Relaxed structures from a DFT study of an O vacancy near the interface of orthorhombic Hf0.5Zr0.5O2(100) on amorphous SiO2

They can include metastable forms and reference structures, such as a clean host or a free molecule. Learned potentials proposed many of the starting structures, and made any amorphous part.

A periodic cell (Hf25O173Si37Zr25, charge +2), relaxed in r2SCAN:
260
Lattice="11.3069 0 0 0.0483 11.343 0 0 0 25.8547" pbc="T T T"
O 11.217 10.273 0
O 6.749 1.089 0.134
O 2.881 6.029 0.088
O 0.385 6.795 0.248
O 4.967 7.67 0.212
O 9.329 1.898 0.264
O 7.293 8.839 0.254
O 2.471 10.939 0.318
O 4.876 4.117 0.395
Zr 2.442 1.848 0.915
Zr 9.146 4.128 0.916
Hf 1.116 5 0.915
Hf 3.587 9.322 1.026
Zr 11.329 8.605 1.154
Zr 6.862 10.707 1.227
Hf 5.93 2.787 1.338
Zr 4.651 5.859 1.251
Hf 10.491 0.609 1.391
Hf 8.261 7.389 1.377
O 4.269 1.592 1.748
O 8.825 10.737 1.71
O 10.961 3.695 1.792
O 6.61 6.183 1.83
O 1.899 8.453 1.852
O 0.968 1.078 2.411
O 7.717 3.325 2.404
O 5.361 10.078 2.368
O 2.058 3.396 2.473
O 9.951 7.924 2.533
O 3.235 5.568 2.64
O 8.932 5.609 2.559
O 4.191 7.908 2.637
O 6.507 1.027 2.715
O 11.068 10.23 2.654
O 0.737 6.144 2.895
O 5.315 4.002 3.017
O 7.525 8.643 2.963
O 3.05 10.722 2.986
O 9.823 1.628 3.063
Zr 4.635 0.509 3.578
Zr 0.292 2.845 3.582
Zr 7.084 5.117 3.616
Zr 2.459 7.314 3.592
Zr 9.296 9.686 3.687
Hf 5.682 8.584 3.924
Hf 1.293 10.864 3.924
Hf 7.984 1.818 3.974
Hf 3.464 4.072 4.026
Hf 10.349 6.309 3.99
O 3.548 1.975 4.47
O 10.394 4.256 4.481
O 5.844 6.523 4.46
O 1.303 8.782 4.488
O 8.122 11.106 4.48
O 0.561 1.257 4.975
O 7.328 3.559 5.043
O 9.62 8.086 5.042
O 5.095 10.337 4.997
O 2.789 5.808 5.14
O 8.499 5.836 5.184
O 10.768 10.345 5.228
O 6.204 1.301 5.333
O 1.749 3.526 5.329
O 3.988 8.087 5.257
O 6.983 8.807 5.646
O 9.228 2.037 5.668
O 4.735 4.265 5.739
O 0.227 6.503 5.726
O 2.517 11.075 5.701
Zr 9.15 4.1 6.235
Zr 6.875 10.872 6.249
Zr 2.359 1.745 6.271
Zr 4.627 6.349 6.266
Zr 0.144 8.62 6.26
Hf 10.41 0.617 6.49
Hf 5.927 2.889 6.639
Hf 8.178 7.447 6.56
Hf 3.696 9.668 6.59
Hf 1.4 5.119 6.721
O 10.972 3.96 7.136
O 6.489 6.24 7.121
O 1.995 8.568 7.14
O 8.717 10.812 7.072
O 4.122 1.888 7.29
O 0.825 1.188 7.571
O 9.936 8.011 7.631
O 5.408 10.267 7.648
O 7.698 3.443 7.71
O 3.229 5.652 7.751
O 8.865 5.729 7.811
O 11.107 10.273 7.82
O 4.314 7.988 7.87
O 6.51 1.185 7.966
O 9.726 1.648 8.22
O 1.905 3.532 8.28
O 0.817 6.36 8.334
O 7.554 8.589 8.28
O 3.083 10.93 8.396
O 5.373 3.976 8.475
Zr 9.272 9.828 8.83
Zr 11.274 2.802 8.914
Zr 7.074 5.264 8.899
Zr 2.533 7.468 8.908
Zr 4.752 0.681 8.998
Hf 10.279 6.542 9.162
Hf 5.748 8.699 9.244
Hf 1.246 10.967 9.169
Hf 7.966 1.879 9.284
Hf 3.583 4.095 9.308
O 1.218 8.862 9.609
O 5.746 6.596 9.695
O 10.476 4.505 9.752
O 8.196 11.227 9.85
O 1 1.482 10.129
O 3.634 2.101 10.205
O 5.193 10.461 10.244
O 9.671 8.339 10.256
O 7.522 3.659 10.44
O 2.732 5.746 10.397
O 8.524 6.02 10.377
O 10.726 10.681 10.409
O 9.641 2.227 10.635
O 3.91 8.191 10.559
O 6.314 1.417 10.688
O 7.116 8.893 10.86
O 11.309 6.764 10.994
O 4.76 4.386 11.142
O 2.105 10.697 11.224
Zr 9.329 4.226 11.448
Zr 0.205 8.914 11.402
Zr 4.571 6.475 11.506
Zr 6.856 10.772 11.595
Zr 2.321 1.438 11.76
Hf 8.432 7.546 11.82
Hf 10.067 0.632 11.879
Hf 6.016 3.086 11.916
O 0.215 4.171 12.136
Hf 1.362 5.904 12.096
O 6.507 6.557 12.165
O 1.842 8.118 12.299
Hf 3.381 9.529 12.528
O 8.34 0.173 12.587
O 0.416 1.573 12.698
O 10.094 8.158 12.921
O 8.861 5.745 12.968
O 9.615 2.919 13.14
O 2.614 2.991 13.094
O 3.272 5.893 13.118
O 10.989 10.383 13.051
O 5.453 10.558 13.129
O 3.268 0.299 13.17
O 4.77 7.975 13.16
O 5.32 1.862 13.273
Si 11.205 3.022 13.285
O 7.073 4.002 13.314
O 7.468 8.536 13.391
Si 6.275 7.493 13.538
Si 4.738 0.504 13.883
O 0.973 5.975 14.023
Si 7.781 5.219 14.118
Si 10.483 9.23 14.097
O 2.862 9.535 14.431
Si 2.488 5.96 14.589
O 6.66 6.343 14.637
O 0.606 3.189 14.716
Si 2.252 3.194 14.67
O 0.43 8.681 14.975
O 9.309 9.554 15.163
O 2.823 4.564 15.32
Si 1.999 8.671 15.446
O 4.803 0.53 15.512
O 8.622 4.889 15.461
O 2.767 2.011 15.617
O 2.688 7.209 15.582
O 0.482 0.026 16.048
Si 4.12 1.701 16.435
O 9.458 7.238 16.362
O 5.071 3.024 16.521
Si 9.162 8.809 16.606
O 9.745 1.418 16.743
Si 9.388 5.651 16.667
O 10.811 4.9 16.922
Si 0.012 1.239 17.006
O 1.839 9.292 16.978
Si 0.51 10.156 17.187
O 7.562 2.888 17.265
O 0.721 2.602 17.418
O 7.739 9.081 17.361
O 10.414 9.43 17.481
Si 6.103 3.448 17.696
Si 8.778 2.072 17.891
O 3.716 1.307 17.965
O 6.184 5.029 18.047
Si 11.126 3.816 18.082
O 8.713 5.467 18.11
O 0.392 0.134 18.367
O 9.818 3.036 18.696
O 8.224 0.839 18.751
Si 7.05 8.828 18.845
O 5.651 2.674 19.04
Si 7.372 5.708 18.953
O 7.28 7.283 19.179
O 5.46 9.027 19.189
O 0.661 4.43 19.274
Si 4.334 1.809 19.399
O 1.346 6.966 19.626
O 0.845 9.535 19.752
O 7.817 9.821 19.863
Si 0.265 11.001 20.007
Si 8.473 11.268 20.061
O 4.811 0.517 20.212
Si 1.192 5.505 20.324
O 10.038 11.039 20.343
O 3.353 2.645 20.399
O 7.503 5.005 20.39
Si 1.599 8.306 20.495
O 3.155 8.703 20.523
Si 4.764 8.767 20.656
O 2.642 5.098 20.867
O 1.015 0.535 21.058
O 5.098 4.395 21.156
O 7.855 0.731 21.301
Si 3.594 3.93 21.404
O 5.307 7.413 21.351
O 0.198 5.631 21.593
Si 6.607 4.578 21.664
O 5.15 9.906 21.748
Si 4.724 0.122 21.785
O 0.874 8.125 21.939
O 7.205 3.186 22.196
O 3.249 0.344 22.335
Si 1.704 0.686 22.527
Si 7.207 1.607 22.462
O 5.713 1.033 22.68
Si 0.423 6.76 22.743
O 6.561 5.705 22.83
Si 5.553 6.977 22.898
O 3.404 3.72 23.007
O 1.439 2.171 23.099
O 4.159 6.675 23.645
O 10.397 6.812 23.643
O 1.188 10.96 23.615
O 1.655 6.405 23.705
O 8.132 1.401 23.775
O 6.267 8.169 23.754
Si 2.542 2.883 24.102
Si 2.869 6.995 24.608
O 3.33 1.748 24.921
O 2.719 8.521 25.122
Si 10.213 6.458 25.23
Si 5.926 8.674 25.232
Si 1.154 11.115 25.214
Si 7.952 1.922 25.268
O 1.899 3.605 25.462
O 10.717 4.814 25.488
O 7.457 3.424 25.62
O 5.258 10.111 25.585
O 0.609 1.24 25.741
O 8.667 5.903 25.785
O 9.71 7.993 25.842

A periodic cell (Hf25O173Si37Zr25, charge +2), relaxed in r2SCAN:
260
Lattice="11.3069 0 0 0.0483 11.343 0 0 0 25.8547" pbc="T T T"
O 11.203 10.244 0.034
O 6.744 1.043 0.12
O 2.861 5.979 0.072
O 9.308 1.851 0.26
O 0.364 6.757 0.291
O 4.926 7.657 0.252
O 7.263 8.823 0.274
O 2.47 10.925 0.34
O 4.882 4.126 0.383
Zr 2.391 1.818 0.993
Zr 9.106 4.074 0.954
Hf 1.103 4.973 1.025
Zr 11.303 8.58 1.19
Hf 3.588 9.345 1.152
Hf 5.907 2.755 1.326
Zr 4.636 5.842 1.29
Zr 6.837 10.695 1.269
Hf 10.454 0.583 1.432
Hf 8.225 7.363 1.398
O 8.795 10.712 1.735
O 4.242 1.575 1.774
O 10.918 3.663 1.836
O 6.588 6.17 1.845
O 1.877 8.425 1.863
O 7.666 3.294 2.416
O 5.325 10.058 2.419
O 0.925 1.054 2.468
O 2.01 3.362 2.468
O 9.906 7.899 2.545
O 3.122 5.548 2.583
O 8.882 5.578 2.589
O 6.472 1.01 2.729
O 4.159 7.878 2.692
O 11.032 10.204 2.687
O 0.67 6.112 2.924
O 5.261 4.032 2.979
O 7.487 8.621 2.986
O 3.007 10.684 2.993
O 9.771 1.596 3.103
Zr 4.607 0.493 3.64
Zr 0.234 2.82 3.648
Zr 2.417 7.299 3.645
Zr 7.047 5.087 3.656
Zr 9.259 9.666 3.729
Hf 7.938 1.786 4.028
Hf 3.418 4.052 4.008
Hf 10.281 6.278 4.03
Hf 5.658 8.559 3.99
Hf 1.247 10.854 3.994
O 3.484 1.962 4.454
O 10.322 4.216 4.53
O 5.814 6.499 4.474
O 1.242 8.768 4.493
O 8.069 11.071 4.521
O 0.494 1.25 5.049
O 5.051 10.311 5.045
O 7.282 3.528 5.061
O 2.753 5.777 5.097
O 9.56 8.063 5.061
O 8.46 5.8 5.24
O 6.158 1.271 5.332
O 1.668 3.525 5.252
O 3.933 8.05 5.288
O 10.71 10.355 5.28
O 4.671 4.219 5.715
O 0.189 6.498 5.714
O 6.95 8.784 5.7
O 2.474 11.055 5.712
O 9.157 1.984 5.764
Zr 2.295 1.774 6.31
Zr 9.086 4.053 6.325
Zr 4.566 6.309 6.303
Zr 0.056 8.604 6.293
Zr 6.835 10.869 6.311
Hf 10.354 0.604 6.635
Hf 8.109 7.392 6.616
Hf 3.637 9.65 6.64
Hf 5.837 2.852 6.683
Hf 1.344 5.103 6.672
O 6.418 6.201 7.128
O 1.908 8.532 7.144
O 4.119 1.714 7.206
O 10.927 3.957 7.195
O 8.67 10.802 7.173
O 0.816 1.104 7.637
O 7.602 3.409 7.742
O 3.121 5.634 7.693
O 9.876 7.925 7.655
O 5.391 10.209 7.694
O 8.768 5.658 7.88
O 4.259 7.954 7.895
O 11.027 10.192 7.851
O 6.504 1.137 7.993
O 1.966 3.372 7.976
O 9.746 1.733 8.44
O 5.215 3.934 8.441
O 0.731 6.245 8.358
O 7.492 8.533 8.357
O 3.043 10.792 8.391
Zr 2.484 7.392 8.905
Zr 9.194 9.722 8.905
Zr 4.723 0.618 9.006
Zr 0.158 2.861 8.991
Zr 6.922 5.197 8.953
Hf 10.199 6.391 9.216
Hf 1.202 10.823 9.18
Hf 5.677 8.685 9.316
Hf 7.906 1.906 9.376
Hf 3.406 4.008 9.386
O 5.675 6.596 9.711
O 1.204 8.754 9.688
O 10.333 4.34 9.904
O 3.49 1.945 10.013
O 8.227 11.246 9.954
O 0.569 1.195 10.182
O 2.699 5.789 10.282
O 9.596 8.128 10.251
O 5.102 10.434 10.323
O 8.405 5.945 10.438
O 10.684 10.361 10.381
O 7.291 3.686 10.46
O 3.859 8.182 10.578
O 6.163 1.439 10.657
O 1.579 3.509 10.702
O 7.007 8.938 10.971
O 4.646 4.282 11.076
O 11.31 6.527 11.076
O 2.252 10.852 11.137
O 9.152 2.187 11.163
Zr 4.419 6.374 11.487
Zr 0.102 8.661 11.47
Zr 2.148 1.562 11.588
Zr 9.042 4.249 11.566
Hf 10.045 0.431 11.692
Zr 6.749 10.964 11.717
Hf 8.225 7.532 11.841
Hf 1.17 5.197 11.943
Hf 5.906 3.051 12.158
O 6.361 6.371 12.185
O 1.846 8.268 12.316
Hf 3.402 9.542 12.274
O 8.492 11.119 12.59
O 0.263 1.461 12.722
O 10.804 3.918 12.729
O 2.936 5.832 12.87
O 9.851 8.193 12.897
O 10.987 10.306 12.943
O 3.481 0.994 13.005
O 8.767 5.822 13.028
O 5.167 10.389 13.146
O 6.094 1.272 13.175
O 4.592 7.745 13.211
O 7.45 3.819 13.289
O 1.864 3.285 13.371
O 7.256 8.32 13.528
O 4.532 3.467 13.601
Si 6.084 7.245 13.593
Si 0.253 2.796 13.661
Si 4.804 0.512 13.835
O 0.755 5.884 13.85
Si 10.293 9.297 14.027
O 2.626 9.863 14.124
Si 7.816 5.174 14.2
Si 3.173 3.546 14.435
Si 2.243 6.163 14.386
O 6.495 6.061 14.656
O 0.249 8.726 14.842
O 9.145 9.676 15.092
O 2.895 4.932 15.219
O 2.488 7.495 15.246
Si 1.811 8.976 15.206
O 4.777 0.666 15.458
O 2.922 2.374 15.515
O 8.709 5.026 15.532
O 0.311 0.413 15.88
Si 11.154 1.969 15.864
O 9.571 1.956 16.25
Si 4.151 1.848 16.419
O 9.442 7.455 16.445
O 5.135 3.144 16.587
Si 9.15 9.048 16.606
Si 9.418 5.871 16.745
O 1.719 9.702 16.67
O 0.654 2.873 16.944
O 10.876 5.217 17.002
Si 0.469 10.662 17.098
O 10.389 9.818 17.338
O 7.56 3.078 17.416
O 7.724 9.25 17.383
Si 8.886 2.245 17.702
Si 6.098 3.578 17.822
O 3.682 1.431 17.917
Si 11.238 3.933 17.941
O 8.687 5.607 18.147
O 6.144 5.161 18.197
O 0.66 0.185 18.453
O 8.519 0.883 18.483
O 9.947 3.142 18.543
Si 7.077 8.992 18.875
Si 7.378 5.867 19.028
O 5.601 2.731 19.109
O 0.857 4.362 19.174
O 5.471 9.105 19.198
O 7.353 7.454 19.254
Si 4.265 1.861 19.388
O 1.353 6.93 19.612
O 7.802 10.073 19.839
Si 8.572 0.12 19.911
O 0.72 9.44 19.866
Si 0.366 10.997 19.951
O 4.666 0.517 20.161
Si 1.244 5.457 20.274
O 10.133 11.165 20.325
O 3.325 2.688 20.438
O 7.507 5.154 20.467
Si 1.58 8.264 20.504
O 3.134 8.71 20.502
Si 4.739 8.812 20.634
O 2.689 5.15 20.907
O 1.149 0.423 21.096
O 7.988 1.079 21.061
O 5.124 4.388 21.261
O 5.291 7.459 21.346
Si 3.603 3.954 21.444
O 0.211 5.524 21.538
Si 4.739 0.17 21.743
Si 6.633 4.663 21.729
O 5.123 9.944 21.736
O 0.944 7.994 21.985
O 7.286 3.315 22.301
Si 7.307 1.712 22.355
O 3.347 0.433 22.484
O 5.828 1.082 22.507
Si 1.759 0.63 22.56
Si 0.423 6.63 22.715
O 6.544 5.795 22.892
Si 5.518 7.046 22.892
O 3.348 3.735 23.045
O 1.43 2.097 23.18
O 4.111 6.717 23.618
O 10.397 6.701 23.632
O 8.142 1.388 23.723
O 1.617 6.263 23.736
O 1.248 10.899 23.659
O 6.187 8.243 23.775
Si 2.512 2.877 24.13
Si 2.82 6.935 24.582
O 3.377 1.819 25.003
Si 7.942 1.878 25.229
Si 10.209 6.402 25.225
O 2.636 8.435 25.189
Si 1.141 11.082 25.244
Si 5.873 8.674 25.276
O 1.848 3.578 25.505
O 10.711 4.771 25.54
O 7.443 3.376 25.621
O 5.199 10.099 25.667
O 0.601 1.207 25.781
O 8.667 5.857 25.813
O 9.702 7.941 25.838

A periodic cell (Hf25O173Si37Zr25, charge +1, net moment 1 μB), relaxed in r2SCAN:
260
Lattice="11.3069 0 0 0.0483 11.343 0 0 0 25.8547" pbc="T T T"
O 9.733 7.971 0.002
O 11.245 10.25 0.009
O 2.908 6.011 0.069
O 6.78 1.054 0.16
O 4.992 7.651 0.198
O 7.318 8.821 0.246
O 9.358 1.864 0.251
O 0.414 6.781 0.251
O 2.497 10.927 0.319
O 4.903 4.088 0.399
Zr 2.466 1.828 0.924
Zr 9.175 4.101 0.924
Hf 1.149 4.99 0.948
Hf 3.609 9.313 1.048
Zr 4.677 5.84 1.243
Zr 0.046 8.584 1.17
Zr 6.893 10.673 1.261
Hf 10.515 0.588 1.411
Hf 5.952 2.757 1.354
Hf 8.28 7.364 1.383
O 8.856 10.717 1.724
O 4.295 1.559 1.752
O 10.989 3.666 1.797
O 6.634 6.158 1.83
O 1.926 8.424 1.851
O 0.997 1.049 2.425
O 7.746 3.286 2.409
O 5.375 10.045 2.38
O 2.086 3.362 2.468
O 9.972 7.893 2.54
O 3.242 5.536 2.607
O 8.954 5.579 2.555
O 4.221 7.869 2.625
O 6.524 0.992 2.747
O 11.094 10.206 2.668
O 0.758 6.112 2.887
O 7.547 8.642 2.944
O 5.344 3.976 3.012
O 3.07 10.686 2.982
O 9.847 1.6 3.075
Zr 4.647 0.471 3.602
Zr 0.321 2.813 3.6
Zr 7.119 5.073 3.624
Zr 2.493 7.293 3.598
Zr 9.331 9.653 3.705
Hf 5.711 8.55 3.93
Hf 8.011 1.778 4.005
Hf 3.496 4.038 4.012
Hf 10.374 6.269 3.996
Hf 1.318 10.843 3.953
O 5.878 6.487 4.445
O 3.582 1.951 4.471
O 10.415 4.217 4.482
O 1.328 8.761 4.48
O 8.165 11.066 4.509
O 0.582 1.233 5.001
O 7.355 3.516 5.044
O 9.649 8.048 5.043
O 5.134 10.3 5.003
O 2.833 5.77 5.105
O 8.536 5.787 5.183
O 4.006 8.051 5.228
O 1.766 3.501 5.28
O 10.793 10.32 5.253
O 6.262 1.248 5.38
O 7.03 8.763 5.628
O 9.261 1.988 5.696
O 4.761 4.207 5.734
O 0.277 6.48 5.693
O 2.563 11.058 5.692
Zr 2.38 1.747 6.3
Zr 9.166 4.047 6.261
Zr 4.665 6.308 6.257
Zr 0.166 8.587 6.273
Zr 6.923 10.817 6.282
Hf 10.438 0.578 6.557
Hf 8.218 7.39 6.565
Hf 3.728 9.641 6.582
Hf 5.932 2.834 6.679
Hf 1.442 5.092 6.674
O 11.007 3.948 7.127
O 6.527 6.176 7.094
O 2.025 8.538 7.122
O 8.749 10.796 7.153
O 4.167 1.788 7.276
O 0.877 1.104 7.588
O 9.985 7.928 7.63
O 5.453 10.203 7.648
O 7.713 3.384 7.71
O 3.252 5.602 7.701
O 8.894 5.669 7.825
O 4.377 7.925 7.802
O 11.124 10.197 7.844
O 6.533 1.121 8.052
O 1.982 3.412 8.112
O 7.601 8.546 8.225
O 9.784 1.669 8.281
O 0.86 6.287 8.308
O 3.137 10.835 8.381
O 5.376 3.921 8.487
Zr 0.062 2.815 8.912
Zr 7.086 5.206 8.901
Zr 2.601 7.424 8.873
Zr 9.306 9.716 8.876
Zr 4.77 0.604 9.05
Hf 10.35 6.418 9.181
Hf 5.786 8.659 9.215
Hf 1.303 10.878 9.195
Hf 3.554 4.032 9.309
Hf 7.994 1.839 9.355
O 1.323 8.796 9.648
O 5.811 6.568 9.676
O 10.473 4.423 9.794
O 8.394 11.222 9.989
O 0.845 1.36 10.144
O 3.655 2.025 10.167
O 9.771 8.153 10.237
O 2.818 5.758 10.296
O 5.298 10.396 10.264
O 7.476 3.642 10.419
O 8.541 5.952 10.406
O 3.963 8.158 10.425
O 10.818 10.45 10.401
O 7.278 8.886 10.717
O 6.373 1.36 10.817
O 9.538 2.204 10.772
O 0.229 6.597 11.009
O 4.743 4.385 11.128
O 2.292 10.85 11.137
Zr 0.299 8.715 11.447
Zr 9.241 4.182 11.532
Zr 4.546 6.514 11.464
Hf 10.05 0.464 11.727
Zr 2.205 1.595 11.695
Zr 6.914 10.655 11.718
Hf 8.444 7.519 11.766
Hf 5.992 3.105 11.918
Hf 1.449 5.327 11.928
O 6.482 6.682 12.141
O 11.245 4.027 12.229
O 1.957 8.369 12.407
Hf 3.366 9.74 12.603
O 8.41 0.054 12.653
O 0.238 1.521 12.72
O 10.053 8.117 12.922
O 8.815 5.798 12.999
O 3.256 5.907 13.021
O 11.021 10.318 12.997
O 2.351 3.244 13.061
O 4.725 8.112 13.107
O 5.381 10.775 13.149
O 3.148 0.525 13.215
O 7.361 8.787 13.212
O 9.36 2.953 13.312
O 6.942 4.164 13.306
O 5.159 2.099 13.356
Si 10.946 2.891 13.395
Si 6.239 7.672 13.465
O 0.926 5.959 13.755
Si 4.627 0.702 13.903
Si 7.701 5.341 14.122
Si 10.455 9.229 14.057
Si 2.381 6.058 14.431
O 2.877 9.749 14.535
O 6.684 6.584 14.606
Si 2.068 3.317 14.674
O 0.434 3.114 14.785
O 0.401 8.738 14.973
O 9.265 9.543 15.123
O 2.617 4.704 15.295
O 2.618 7.299 15.419
Si 1.978 8.782 15.409
O 4.739 0.68 15.534
O 8.478 4.976 15.501
O 2.712 2.169 15.588
O 0.456 0.079 16.039
Si 4.047 1.857 16.428
O 9.457 7.27 16.382
O 5.01 3.171 16.545
Si 9.135 8.84 16.585
O 9.719 1.481 16.736
Si 9.333 5.687 16.673
O 10.745 4.901 16.89
Si 11.293 1.292 16.993
O 1.793 9.319 16.98
Si 0.474 10.2 17.166
O 7.52 2.945 17.27
O 7.711 9.098 17.348
O 0.696 2.639 17.455
O 10.366 9.497 17.46
Si 6.071 3.53 17.71
Si 8.742 2.124 17.881
O 3.639 1.443 17.956
Si 11.083 3.856 18.081
O 6.175 5.104 18.083
O 8.709 5.516 18.144
O 0.364 0.169 18.36
O 8.189 0.882 18.727
O 9.778 3.078 18.705
Si 7.031 8.862 18.836
O 5.617 2.738 19.047
Si 7.373 5.76 18.989
O 7.301 7.336 19.226
O 5.434 9.032 19.161
O 0.622 4.495 19.257
Si 4.294 1.876 19.39
O 1.333 7.008 19.629
O 0.818 9.57 19.767
O 7.767 9.882 19.848
Si 0.236 11.039 19.998
Si 8.442 11.32 20.041
O 4.768 0.557 20.166
Si 1.177 5.544 20.319
O 10.004 11.072 20.321
O 3.333 2.687 20.427
O 7.496 5.033 20.414
Si 1.579 8.345 20.504
O 3.138 8.738 20.526
Si 4.748 8.793 20.637
O 2.626 5.131 20.862
O 0.97 0.566 21.068
O 5.084 4.435 21.188
O 7.841 0.797 21.279
O 5.298 7.446 21.341
Si 3.576 3.972 21.427
O 0.189 5.659 21.592
Si 4.701 0.158 21.74
Si 6.598 4.612 21.688
O 5.154 9.948 21.704
O 0.861 8.15 21.95
O 7.192 3.223 22.232
O 3.226 0.352 22.299
Si 1.687 0.698 22.529
Si 7.186 1.639 22.462
O 5.684 1.074 22.638
O 6.568 5.753 22.837
Si 0.424 6.777 22.751
Si 5.55 7.018 22.89
O 3.379 3.753 23.024
O 1.435 2.18 23.111
O 4.16 6.694 23.626
O 1.196 10.962 23.619
O 1.666 6.42 23.695
O 10.405 6.806 23.657
O 6.259 8.216 23.737
O 8.103 1.389 23.772
Si 2.543 2.882 24.118
Si 2.88 6.999 24.61
O 3.342 1.738 24.91
O 2.736 8.521 25.129
Si 10.238 6.438 25.245
Si 5.942 8.675 25.238
Si 1.175 11.1 25.223
Si 7.968 1.893 25.279
O 1.915 3.589 25.485
O 10.746 4.799 25.501
O 7.479 3.396 25.63
O 5.276 10.105 25.612
O 0.631 1.222 25.754
O 8.69 5.879 25.788
